Relaxed structures: P6/mmm ZrB2(11-20) on Pca21 ZrO2(100)

4 cells of ZrB2(11-20) on 3 of ZrO2(100), with [0001] along [011]; the film is strained by +1.2% and −1.8% in the plane and −0.1% along its normal. The learned potential PET-MAD placed the film on the substrate, for up to three pairs of terminations. DFT then relaxed up to 6 Å on each side of the interface, with the rest of the substrate held and the rest of the film rigid, and the same atoms of each slab alone.

The interface (64 B, 84 O and 74 Zr atoms), relaxed in r2SCAN+rVV10:
222
Lattice="5.0641 5.0854 0 -10.1283 5.0854 0 0 0 44.8" pbc="T T F"
O -5.038 3.837 7.01
O 0.026 3.836 7.01
O -5.038 8.922 7.01
O -7.619 6.23 7.193
O -2.555 6.23 7.193
O 2.509 6.23 7.193
Zr -3.848 2.555 7.96
Zr 1.216 2.555 7.96
Zr -3.848 7.64 7.96
Zr -6.298 5.036 8.116
Zr -1.233 5.036 8.116
Zr 3.831 5.036 8.116
O -2.325 3.485 8.815
O 2.74 3.485 8.815
O -2.325 8.57 8.815
O 0.097 1.267 9.071
O -4.967 6.352 9.071
O 0.097 6.352 9.071
O -4.953 3.8 9.608
O 0.111 3.8 9.608
O -4.953 8.885 9.608
O -7.363 5.948 9.938
O -2.299 5.948 9.938
O 2.765 5.948 9.938
Zr -1.213 2.543 10.557
Zr -6.277 7.628 10.557
Zr -1.213 7.629 10.557
Zr -8.939 5.065 10.844
Zr -3.875 5.065 10.844
Zr 1.19 5.065 10.844
O -2.859 3.311 11.44
O 2.206 3.311 11.44
O -2.859 8.397 11.44
O -0.178 1.264 11.858
O -5.242 6.349 11.858
O -0.178 6.349 11.858
O -5.248 3.803 12.18
O -0.184 3.803 12.18
O -5.248 8.888 12.18
O -7.954 5.795 12.65
O -2.889 5.795 12.65
O 2.175 5.795 12.65
Zr -3.885 2.551 13.187
Zr 1.179 2.551 13.187
Zr -3.885 7.636 13.187
Zr -6.244 5.094 13.511
Zr -1.179 5.094 13.511
Zr 3.885 5.094 13.511
O -2.175 3.252 14.047
O 2.889 3.252 14.047
O -2.175 8.337 14.047
O 0.195 1.272 14.575
O -4.869 6.357 14.575
O 0.195 6.357 14.575
O -4.869 3.814 14.759
O 0.195 3.814 14.759
O -4.869 8.9 14.759
O -7.239 5.795 15.286
O -2.175 5.795 15.286
O 2.889 5.795 15.286
Zr -1.179 2.551 15.822
Zr -6.244 7.636 15.822
Zr -1.179 7.636 15.822
Zr -8.949 5.094 16.147
Zr -3.885 5.094 16.147
Zr 1.179 5.094 16.147
O -2.889 3.252 16.683
O 2.175 3.252 16.683
O -2.889 8.337 16.683
O -0.195 1.272 17.21
O -5.259 6.357 17.21
O -0.195 6.357 17.21
O -5.259 3.814 17.395
O -0.195 3.814 17.395
O -5.259 8.9 17.395
O -7.954 5.795 17.922
O -2.889 5.795 17.922
O 2.175 5.795 17.922
Zr -3.885 2.551 18.458
Zr 1.179 2.551 18.458
Zr -3.885 7.636 18.458
Zr -6.244 5.094 18.783
Zr -1.179 5.094 18.783
Zr 3.885 5.094 18.783
O -2.175 3.252 19.319
O 2.889 3.252 19.319
O -2.175 8.337 19.319
O 0.19 1.258 19.783
O -4.867 6.349 19.79
O 0.199 6.358 19.875
O -4.876 3.818 20.047
O 0.187 3.811 20.096
O -4.882 8.893 20.079
O -7.254 5.837 20.548
O 2.854 5.813 20.546
O -2.15 5.822 20.577
Zr -1.193 2.52 21.095
Zr -6.246 7.628 21.098
Zr -1.144 7.624 21.141
Zr -8.912 5.057 21.389
Zr -3.865 5.106 21.382
Zr 1.142 5.118 21.486
O -2.874 3.304 21.932
O 2.304 3.395 22.026
O -2.821 8.371 21.97
O -0.12 1.245 22.301
O -5.184 6.375 22.336
O -0.183 6.395 22.637
O -5.202 3.858 22.698
O -0.108 3.848 22.834
O -5.154 8.879 22.859
O 2.231 5.986 23.146
O -7.884 5.905 23.184
O -2.856 5.766 23.265
Zr 1.189 2.502 23.731
Zr -3.783 2.635 23.725
Zr -3.822 7.511 23.777
Zr 3.806 5.059 23.929
Zr -6.309 5.038 23.998
Zr -1.281 4.996 24.307
O -2.107 3.292 24.489
O -2.177 8.386 24.53
O 2.445 3.755 24.661
O -0.089 1.342 24.752
O -5.075 6.347 24.821
O -4.764 3.597 25.428
Zr 1.986 4.297 26.621
Zr -1.892 8.185 26.591
Zr -0.596 1.815 26.65
B -4.281 3.028 26.703
B -0.549 4.395 26.743
B -1.825 5.603 26.706
Zr -4.396 5.655 26.655
B -3.119 1.781 26.799
B -6.996 5.622 26.764
B -4.391 8.236 26.795
B -5.608 9.395 26.806
B -8.135 6.836 26.857
B -5.012 3.717 28.232
B -2.478 6.264 28.245
B 1.312 2.45 28.288
Zr -2.46 3.723 28.268
B 0.067 3.723 28.259
Zr -8.809 4.983 28.299
B -6.272 4.976 28.261
B 3.847 4.987 28.285
B 2.582 6.236 28.277
Zr 0.052 6.25 28.253
Zr -6.272 7.519 28.291
B -3.738 7.527 28.274
B -4.377 3.077 29.837
B -3.109 1.801 29.866
Zr -0.578 1.808 29.887
Zr 1.958 4.347 29.889
B -0.571 4.355 29.856
B -6.905 5.619 29.877
Zr -4.372 5.624 29.873
B -1.839 5.628 29.855
B -8.176 6.891 29.891
B -4.374 8.161 29.878
Zr -1.847 8.165 29.873
B -5.642 9.435 29.882
B -5.009 3.715 31.439
Zr -2.477 3.715 31.449
B 0.056 3.717 31.446
B -6.272 4.984 31.448
B -2.473 6.259 31.444
B 2.586 6.257 31.45
B 1.323 2.444 31.458
Zr -8.806 4.987 31.47
B 3.854 4.985 31.453
Zr 0.056 6.261 31.452
Zr -6.274 7.527 31.467
B -3.741 7.527 31.45
B -3.11 1.809 33.033
Zr -0.576 1.808 33.033
B -4.373 3.078 33.033
B -0.578 4.352 33.033
Zr 1.956 4.35 33.033
B -6.908 5.623 33.033
Zr -4.375 5.622 33.033
B -1.841 5.621 33.033
B -8.172 6.892 33.033
B -4.376 8.166 33.033
Zr -1.842 8.164 33.033
B -5.64 9.435 33.033
B 1.321 2.443 34.601
B -5.009 3.715 34.601
Zr -2.476 3.715 34.619
B 0.057 3.714 34.602
Zr -8.806 4.986 34.619
B -6.273 4.986 34.602
B 3.853 4.986 34.601
B -2.477 6.257 34.601
Zr 0.056 6.258 34.619
B 2.589 6.257 34.602
Zr -6.274 7.529 34.619
B -3.741 7.528 34.602
B -3.116 1.814 36.199
Zr -0.577 1.808 36.194
B -4.37 3.073 36.199
B -0.584 4.356 36.199
Zr 1.955 4.351 36.194
B -6.914 5.628 36.199
Zr -4.375 5.622 36.194
B -1.838 5.615 36.199
B -8.168 6.887 36.199
B -4.382 8.17 36.199
Zr -1.843 8.165 36.194
B -5.636 9.429 36.199
B 1.286 2.48 37.668
B 0.092 3.676 37.666
B -5.044 3.752 37.668
B -6.238 4.947 37.666
B 3.818 5.023 37.668
B 2.624 6.218 37.666
B -2.512 6.295 37.668
B -3.706 7.49 37.666
Zr -2.479 3.714 37.807
Zr -8.809 4.985 37.807
Zr 0.053 6.257 37.807
Zr -6.277 7.528 37.807

The strained slab of P6/mmm ZrB2(11-20) alone (64 B and 32 Zr atoms), relaxed in r2SCAN+rVV10:
96
Lattice="5.0641 5.0854 0 -10.1283 5.0854 0 0 0 25.6" pbc="T T F"
Zr -0.538 1.807 7.192
Zr 1.993 4.35 7.192
Zr -4.336 5.622 7.192
Zr -1.805 8.164 7.192
B -4.373 8.204 7.35
B -3.107 1.847 7.35
B -4.297 3.037 7.351
B -0.575 4.39 7.35
B -1.765 5.58 7.351
B -6.905 5.661 7.35
B -8.095 6.851 7.35
B -5.563 9.394 7.351
B 1.351 2.452 8.816
B -4.979 3.724 8.815
Zr -2.437 3.714 8.826
B 0.106 3.704 8.816
Zr -8.767 4.985 8.826
B -6.225 4.975 8.816
B 3.884 4.995 8.815
B 2.638 6.246 8.816
B -2.447 6.266 8.816
Zr 0.095 6.256 8.826
Zr -6.235 7.528 8.826
B -3.692 7.518 8.816
B -3.068 1.807 10.424
Zr -0.538 1.807 10.429
B -4.337 3.078 10.424
B -0.536 4.35 10.424
Zr 1.995 4.349 10.429
B -6.866 5.621 10.424
Zr -4.336 5.621 10.429
B -1.805 5.621 10.424
B -8.135 6.892 10.424
B -4.334 8.164 10.424
Zr -1.804 8.164 10.429
B -5.603 9.435 10.424
B 1.362 2.444 12.003
B -4.968 3.715 12.003
Zr -2.437 3.714 12.018
B 0.095 3.713 12.003
Zr -8.767 4.985 12.018
B -6.236 4.984 12.003
B 3.894 4.986 12.003
B -2.436 6.258 12.003
Zr 0.095 6.257 12.018
B 2.627 6.255 12.003
Zr -6.235 7.528 12.018
B -3.703 7.527 12.003
B -3.071 1.808 13.587
Zr -0.537 1.807 13.587
B -4.335 3.077 13.587
Zr 1.995 4.349 13.587
B -0.539 4.351 13.587
B -6.869 5.622 13.587
Zr -4.335 5.621 13.587
B -1.802 5.62 13.587
B -8.133 6.891 13.587
B -4.337 8.165 13.587
Zr -1.803 8.164 13.587
B -5.601 9.434 13.587
B 1.36 2.442 15.155
B -4.97 3.714 15.155
Zr -2.437 3.714 15.173
B 0.096 3.713 15.156
Zr -8.767 4.985 15.173
B -6.234 4.985 15.156
B 3.892 4.985 15.155
B -2.438 6.256 15.155
Zr 0.095 6.257 15.173
B 2.628 6.256 15.156
Zr -6.235 7.528 15.173
B -3.702 7.527 15.156
Zr -0.538 1.807 16.748
Zr 1.994 4.35 16.748
Zr -4.336 5.621 16.748
Zr -1.804 8.164 16.748
B -3.077 1.813 16.753
B -4.331 3.072 16.753
B -0.545 4.356 16.753
B -6.875 5.627 16.753
B -1.799 5.614 16.753
B -8.129 6.886 16.753
B -4.343 8.17 16.753
B -5.597 9.428 16.753
B 1.325 2.48 18.222
B 0.131 3.675 18.22
B -5.005 3.751 18.222
B -6.199 4.946 18.22
B 3.857 5.022 18.222
B 2.663 6.218 18.22
B -2.473 6.294 18.222
B -3.667 7.489 18.22
Zr -2.44 3.713 18.361
Zr -8.77 4.985 18.361
Zr 0.092 6.256 18.361
Zr -6.238 7.527 18.361
